Relaxed structures from a DFT study of RuCp2 adsorbed on α-cristobalite SiO2(101) with 4.9 single silanols per nm²

They can include metastable forms and reference structures, such as a clean host or a free molecule. Learned potentials proposed many of the starting structures, and made any amorphous part.

A slab (C10H26O64RuSi32), relaxed in r2SCAN+rVV10 with the first 40 atoms held:
133
Lattice="12.8567 0 0 -2.0524 12.6918 0 0 0 29" pbc="T T F"
H 7.08 2.814 5
H 3.353 5.987 5
H -0.375 9.16 5
H 8.755 12.333 5
H 1.73 0.184 5.474
H 10.859 3.357 5.474
H 7.132 6.53 5.474
H 3.405 9.703 5.474
O 5.86 1.102 6.332
O 2.133 4.275 6.332
O 11.262 7.448 6.332
O 7.535 10.621 6.332
Si 6.589 2.542 6.355
Si 2.862 5.715 6.355
Si -0.866 8.888 6.355
Si 8.264 12.061 6.355
Si 2.254 0.294 6.843
O 9.267 0.518 6.773
Si 11.383 3.467 6.843
O 5.539 3.691 6.773
Si 7.656 6.64 6.843
O 1.812 6.864 6.773
Si 3.929 9.813 6.843
O 10.941 10.037 6.773
O 0 2.816 6.898
O 9.129 5.989 6.898
O 5.402 9.162 6.898
O 1.675 12.335 6.898
Si 5.232 0.017 7.345
O 2.383 1.84 7.29
Si 1.505 3.19 7.345
O 11.512 5.013 7.29
Si 10.634 6.363 7.345
O 7.785 8.186 7.29
Si 6.907 9.536 7.345
O 4.058 11.358 7.29
O 7.806 2.577 7.414
O 4.078 5.75 7.414
O 0.351 8.923 7.414
O 9.48 12.096 7.414
Si 1.648 8.069 7.838
Si 9.104 1.717 7.855
O 10.407 2.672 7.865
Si 5.377 4.893 7.856
O 6.681 5.846 7.864
O 2.955 9.016 7.865
Si 10.781 11.237 7.85
O -0.775 12.196 7.862
O 5.28 0.666 8.818
O 1.51 3.816 8.837
O 10.654 6.99 8.833
O 6.946 10.15 8.835
O 1.405 7.497 9.323
O 10.612 10.64 9.339
O 8.902 1.14 9.351
O 5.182 4.344 9.366
O 9.211 5.31 10.242
O 1.784 11.663 10.198
Si 4.613 0.391 10.253
O 0.064 2.176 10.29
Si 0.864 3.581 10.297
Si 9.995 6.729 10.28
O 5.521 8.488 10.29
Si 6.313 9.901 10.294
O 3.58 1.582 10.592
O 8.98 7.93 10.641
O 5.281 11.105 10.611
O -0.119 4.803 10.67
Si 1.947 7.702 10.827
Si 9.393 1.323 10.886
Si 5.657 4.518 10.907
Si -1.755 10.86 10.868
O 3.401 7.02 10.969
O 10.863 0.698 11.096
O 7.134 3.913 11.125
O -0.276 10.253 11.111
O 2.119 9.258 11.226
O -1.64 12.43 11.217
O 9.507 2.887 11.277
Si 1.27 10.629 11.341
O 5.764 0.397 11.388
Si 12.4 1.089 11.383
O 2.047 3.571 11.406
Si 8.685 4.27 11.373
O 5.746 6.069 11.36
O 11.146 6.724 11.415
Si 4.908 7.453 11.372
O 7.473 9.927 11.417
Si 3.359 2.692 11.749
O 8.347 0.54 11.844
O 4.625 3.694 11.845
Si -0.346 5.952 11.794
O 0.905 6.974 11.818
Si 8.8 9.069 11.789
O 10.06 10.084 11.821
Si 5.034 12.225 11.752
O 8.879 4.955 12.841
O 4.983 8.216 12.803
O 1.508 11.32 12.803
O 12.548 1.685 12.883
H 2.969 5.579 13.014
H 2.424 11.307 13.116
H 3.303 1.02 13.236
H 0.587 1.803 13.22
O 3.05 1.949 13.167
O 8.606 8.398 13.247
O 4.676 11.488 13.162
H 9.744 4.857 13.257
O -0.597 5.335 13.272
H 8.698 7.443 13.323
H 5.019 10.592 13.273
H 4.784 7.691 13.605
H 0.172 5.149 13.821
H 6.655 5.96 13.813
C 2.77 5.762 14.058
H 2.519 7.991 14.152
C 2.545 7.041 14.664
C 6.365 6.043 14.849
H 2.781 3.701 14.932
C 2.654 4.764 15.075
H 6.309 8.255 15.187
H 6.223 3.907 15.49
Ru 4.3 6.097 15.582
C 6.165 7.259 15.576
C 6.147 4.953 15.742
C 2.295 6.832 16.053
C 2.361 5.428 16.308
H 2.082 7.599 16.781
C 5.818 6.918 16.918
C 5.809 5.493 17.021
H 2.22 4.951 17.265
H 5.61 7.613 17.715
H 5.583 4.925 17.91

A slab (C10H26O64RuSi32), relaxed in r2SCAN+rVV10 with the first 40 atoms held:
133
Lattice="12.8567 0 0 -2.0524 12.6918 0 0 0 29" pbc="T T F"
H 7.08 2.814 5
H 3.353 5.987 5
H -0.375 9.16 5
H 8.755 12.333 5
H 1.73 0.184 5.474
H 10.859 3.357 5.474
H 7.132 6.53 5.474
H 3.405 9.703 5.474
O 5.86 1.102 6.332
O 2.133 4.275 6.332
O 11.262 7.448 6.332
O 7.535 10.621 6.332
Si 6.589 2.542 6.355
Si 2.862 5.715 6.355
Si -0.866 8.888 6.355
Si 8.264 12.061 6.355
Si 2.254 0.294 6.843
O 9.267 0.518 6.773
Si 11.383 3.467 6.843
O 5.539 3.691 6.773
Si 7.656 6.64 6.843
O 1.812 6.864 6.773
Si 3.929 9.813 6.843
O 10.941 10.037 6.773
O 0 2.816 6.898
O 9.129 5.989 6.898
O 5.402 9.162 6.898
O 1.675 12.335 6.898
Si 5.232 0.017 7.345
O 2.383 1.84 7.29
Si 1.505 3.19 7.345
O 11.512 5.013 7.29
Si 10.634 6.363 7.345
O 7.785 8.186 7.29
Si 6.907 9.536 7.345
O 4.058 11.358 7.29
O 7.806 2.577 7.414
O 4.078 5.75 7.414
O 0.351 8.923 7.414
O 9.48 12.096 7.414
Si 1.648 8.069 7.838
Si 9.104 1.717 7.855
O 10.407 2.672 7.865
Si 5.377 4.893 7.856
O 6.681 5.846 7.864
O 2.955 9.017 7.865
Si 10.781 11.237 7.85
O -0.775 12.196 7.862
O 5.276 0.666 8.819
O 1.509 3.817 8.836
O 10.654 6.989 8.833
O 6.949 10.153 8.834
O 1.406 7.494 9.322
O 10.613 10.639 9.339
O 8.902 1.142 9.352
O 5.18 4.347 9.367
O 9.214 5.307 10.243
O 1.781 11.665 10.202
Si 4.612 0.392 10.256
O 0.068 2.175 10.29
Si 0.865 3.582 10.296
Si 9.997 6.727 10.28
O 5.524 8.485 10.28
Si 6.314 9.899 10.291
O 3.582 1.584 10.601
O 8.98 7.927 10.641
O 5.281 11.101 10.608
O -0.122 4.802 10.669
Si 1.949 7.701 10.824
Si 9.393 1.322 10.887
Si 5.657 4.521 10.906
Si -1.755 10.859 10.868
O 3.403 7.02 10.967
O 10.864 0.7 11.094
O 7.133 3.913 11.119
O -0.276 10.251 11.113
O 2.12 9.257 11.221
O -1.639 12.429 11.217
O 9.504 2.885 11.284
Si 1.27 10.627 11.343
O 5.767 0.395 11.388
Si 12.402 1.089 11.383
O 2.048 3.577 11.405
Si 8.683 4.269 11.374
O 5.749 6.071 11.362
O 11.147 6.724 11.416
Si 4.911 7.455 11.366
O 7.472 9.923 11.416
O 8.349 0.535 11.844
Si 3.359 2.699 11.753
O 4.625 3.7 11.847
Si -0.344 5.951 11.793
O 0.908 6.972 11.815
Si 8.801 9.067 11.788
O 10.059 10.083 11.82
Si 5.035 12.221 11.75
O 8.868 4.958 12.841
O 4.987 8.228 12.792
O 1.51 11.311 12.807
O 12.548 1.684 12.883
H 2.988 5.585 13.024
H 2.428 11.302 13.116
H 0.586 1.812 13.219
O 3.045 1.966 13.175
O 8.614 8.396 13.247
O 4.679 11.48 13.159
H 3.31 1.043 13.257
H 9.731 4.863 13.261
O -0.589 5.334 13.272
H 8.675 7.439 13.316
H 5.01 10.578 13.259
H 4.783 7.712 13.599
H 0.182 5.173 13.827
H 6.66 5.944 13.868
C 2.776 5.793 14.061
H 2.518 8.023 14.099
C 2.54 7.084 14.633
C 6.359 6.075 14.896
H 2.779 3.753 14.984
C 2.648 4.818 15.1
H 6.311 8.3 15.138
H 6.197 3.969 15.628
Ru 4.284 6.168 15.597
C 6.155 7.322 15.567
C 6.123 5.026 15.833
C 2.272 6.909 16.024
C 2.338 5.512 16.312
H 2.046 7.693 16.729
C 5.788 7.041 16.917
C 5.771 5.622 17.082
H 2.184 5.057 17.279
H 5.573 7.772 17.68
H 5.53 5.093 17.991

A slab (C10H26O64RuSi32), relaxed in r2SCAN+rVV10 with the first 40 atoms held:
133
Lattice="12.8567 0 0 -2.0524 12.6918 0 0 0 29" pbc="T T F"
H 7.08 2.814 5
H 3.353 5.987 5
H -0.375 9.16 5
H 8.755 12.333 5
H 1.73 0.184 5.474
H 10.859 3.357 5.474
H 7.132 6.53 5.474
H 3.405 9.703 5.474
O 5.86 1.102 6.332
O 2.133 4.275 6.332
O 11.262 7.448 6.332
O 7.535 10.621 6.332
Si 6.589 2.542 6.355
Si 2.862 5.715 6.355
Si -0.866 8.888 6.355
Si 8.264 12.061 6.355
Si 2.254 0.294 6.843
O 9.267 0.518 6.773
Si 11.383 3.467 6.843
O 5.539 3.691 6.773
Si 7.656 6.64 6.843
O 1.812 6.864 6.773
Si 3.929 9.813 6.843
O 10.941 10.037 6.773
O 0 2.816 6.898
O 9.129 5.989 6.898
O 5.402 9.162 6.898
O 1.675 12.335 6.898
Si 5.232 0.017 7.345
O 2.383 1.84 7.29
Si 1.505 3.19 7.345
O 11.512 5.013 7.29
Si 10.634 6.363 7.345
O 7.785 8.186 7.29
Si 6.907 9.536 7.345
O 4.058 11.358 7.29
O 7.806 2.577 7.414
O 4.078 5.75 7.414
O 0.351 8.923 7.414
O 9.48 12.096 7.414
Si 1.648 8.069 7.838
Si 10.782 11.237 7.849
Si 9.106 1.718 7.856
O 10.407 2.674 7.863
Si 5.376 4.892 7.856
O 6.68 5.846 7.865
O 2.956 9.016 7.866
O -0.776 12.196 7.862
O 5.282 0.67 8.816
O 1.507 3.826 8.832
O 10.65 6.993 8.831
O 6.936 10.141 8.841
O 1.406 7.497 9.322
O 10.614 10.634 9.336
O 8.925 1.143 9.357
O 5.17 4.338 9.362
O 1.795 11.661 10.194
Si 4.615 0.393 10.251
O 0.057 2.19 10.279
Si 0.86 3.593 10.291
O 9.197 5.33 10.251
Si 9.989 6.744 10.279
O 5.536 8.487 10.337
Si 6.319 9.904 10.311
O 3.572 1.575 10.589
O 8.983 7.957 10.63
O 5.293 11.112 10.631
O -0.121 4.814 10.67
Si 1.951 7.704 10.824
Si 9.407 1.344 10.893
Si 5.653 4.502 10.901
Si -1.743 10.867 10.86
O 3.402 7.018 10.963
O 10.875 0.723 11.136
O 7.13 3.892 11.099
O -0.267 10.256 11.105
O 2.128 9.258 11.222
O -1.625 12.441 11.186
O 9.515 2.911 11.273
Si 1.28 10.629 11.338
O 5.767 0.407 11.385
Si 12.422 1.101 11.382
O 2.049 3.579 11.393
Si 8.669 4.281 11.373
O 5.744 6.05 11.359
O 11.144 6.736 11.407
Si 4.907 7.432 11.387
O 7.486 9.936 11.427
Si 3.349 2.687 11.744
O 8.353 0.564 11.844
O 4.626 3.674 11.843
Si -0.351 5.962 11.794
O 0.905 6.982 11.817
Si 8.823 9.086 11.791
O 10.075 10.107 11.827
Si 5.041 12.248 11.757
O 8.816 4.959 12.848
O 4.985 8.159 12.842
O 1.515 11.319 12.801
O -0.213 1.685 12.88
H 2.617 5.398 12.977
H 2.43 11.297 13.12
H 3.307 1.032 13.246
H 0.707 1.773 13.162
O 3.015 1.948 13.158
H 9.7 4.978 13.232
O 4.677 11.54 13.18
O -0.59 5.356 13.273
H 8.379 7.507 13.299
O 8.711 8.408 13.253
H 5.103 10.695 13.366
H 4.565 7.697 13.579
H 0.167 5.262 13.875
C 2.923 5.775 13.939
H 1.625 7.588 14.217
H 4.539 4.348 14.538
C 2.402 6.942 14.595
C 3.954 5.225 14.763
H 0.041 3.271 14.854
C 0.464 3.698 15.751
C 3.114 7.106 15.825
Ru 2.067 5.194 15.858
C 4.069 6.046 15.928
H -0.849 5.476 16.122
H 2.143 2.304 16.238
C -0.02 4.859 16.433
C 1.56 3.173 16.498
H 2.957 7.891 16.547
H 4.758 5.892 16.744
C 1.75 4.003 17.645
C 0.774 5.046 17.603
H 0.657 5.835 18.33
H 2.501 3.869 18.408

A slab (C10H26O64RuSi32), relaxed in r2SCAN+rVV10 with the first 40 atoms held:
133
Lattice="12.8567 0 0 -2.0524 12.6918 0 0 0 29" pbc="T T F"
H 7.08 2.814 5
H 3.353 5.987 5
H -0.375 9.16 5
H 8.755 12.333 5
H 1.73 0.184 5.474
H 10.859 3.357 5.474
H 7.132 6.53 5.474
H 3.405 9.703 5.474
O 5.86 1.102 6.332
O 2.133 4.275 6.332
O 11.262 7.448 6.332
O 7.535 10.621 6.332
Si 6.589 2.542 6.355
Si 2.862 5.715 6.355
Si -0.866 8.888 6.355
Si 8.264 12.061 6.355
Si 2.254 0.294 6.843
O 9.267 0.518 6.773
Si 11.383 3.467 6.843
O 5.539 3.691 6.773
Si 7.656 6.64 6.843
O 1.812 6.864 6.773
Si 3.929 9.813 6.843
O 10.941 10.037 6.773
O 0 2.816 6.898
O 9.129 5.989 6.898
O 5.402 9.162 6.898
O 1.675 12.335 6.898
Si 5.232 0.017 7.345
O 2.383 1.84 7.29
Si 1.505 3.19 7.345
O 11.512 5.013 7.29
Si 10.634 6.363 7.345
O 7.785 8.186 7.29
Si 6.907 9.536 7.345
O 4.058 11.358 7.29
O 7.806 2.577 7.414
O 4.078 5.75 7.414
O 0.351 8.923 7.414
O 9.48 12.096 7.414
Si 1.651 8.068 7.846
Si 9.105 1.719 7.851
O 10.409 2.672 7.865
Si 5.378 4.892 7.853
O 6.681 5.847 7.864
O 2.954 9.02 7.865
Si 10.775 11.237 7.85
O -0.774 12.187 7.866
O 5.276 0.627 8.837
O 1.496 3.813 8.84
O 10.688 7.01 8.816
O 6.936 10.174 8.827
O 8.902 1.149 9.346
O 1.454 7.497 9.343
O 10.541 10.655 9.339
O 5.191 4.325 9.355
O 9.288 5.273 10.195
O 5.544 8.472 10.247
Si 4.65 0.367 10.298
O 0.19 2.078 10.315
Si 0.908 3.528 10.317
Si 10.04 6.705 10.254
Si 6.306 9.902 10.283
O 1.798 11.649 10.28
O 3.637 1.576 10.637
O 8.983 7.873 10.602
O -0.153 4.678 10.736
O 5.28 11.087 10.66
Si 9.434 1.321 10.865
Si 5.71 4.507 10.88
Si 1.972 7.676 10.863
Si 11.072 10.796 10.86
O 10.9 0.67 11.019
O 3.447 7.058 11.047
O -0.307 10.154 10.979
O 7.192 3.896 11.062
O 9.572 2.88 11.276
Si 8.736 4.255 11.334
O 5.826 6.066 11.292
O 2.067 9.226 11.312
O -1.654 12.338 11.313
O 5.81 0.365 11.42
Si 12.424 1.035 11.393
O 2.11 3.581 11.397
O 11.207 6.732 11.37
Si 4.978 7.438 11.363
O 7.487 9.897 11.389
Si 1.205 10.595 11.353
Si 8.78 8.999 11.748
O 8.402 0.557 11.837
Si 3.42 2.709 11.774
O 4.693 3.706 11.846
Si -0.331 5.886 11.795
O 0.952 6.864 11.813
O 10.074 9.969 11.834
Si 5.1 12.229 11.804
O 8.923 4.987 12.787
O 5.082 8.123 12.837
O 1.33 11.32 12.8
O 12.47 1.649 12.89
H -0.725 8.77 13.011
H 0.44 2.007 13.229
O 3.106 2.006 13.204
H 9.774 4.835 13.218
H 8.63 7.297 13.169
H 5.97 8.227 13.201
O 8.471 8.25 13.164
H 3.429 1.105 13.318
O -0.583 5.254 13.272
H 4.543 10.722 13.341
O 4.992 11.569 13.276
H 0.902 10.898 13.57
H -0.865 12.415 13.931
H -0.44 5.855 14.011
C -0.516 8.557 14.047
H 1.724 8.67 14.174
C 0.776 8.516 14.668
H 10.295 8.208 14.882
C 11.362 8.239 15.041
C -0.78 12.111 14.962
H 1.416 12.318 15.405
H 9.959 11.648 15.5
Ru -0.452 10.053 15.634
C 0.423 12.056 15.738
C -1.862 11.709 15.799
C 0.593 8.178 16.043
C -0.807 8.005 16.273
H 1.376 8.064 16.776
C -1.333 11.406 17.09
C 0.078 11.62 17.053
H 11.59 7.749 17.215
H 10.956 11.07 17.943
H 0.764 11.483 17.875
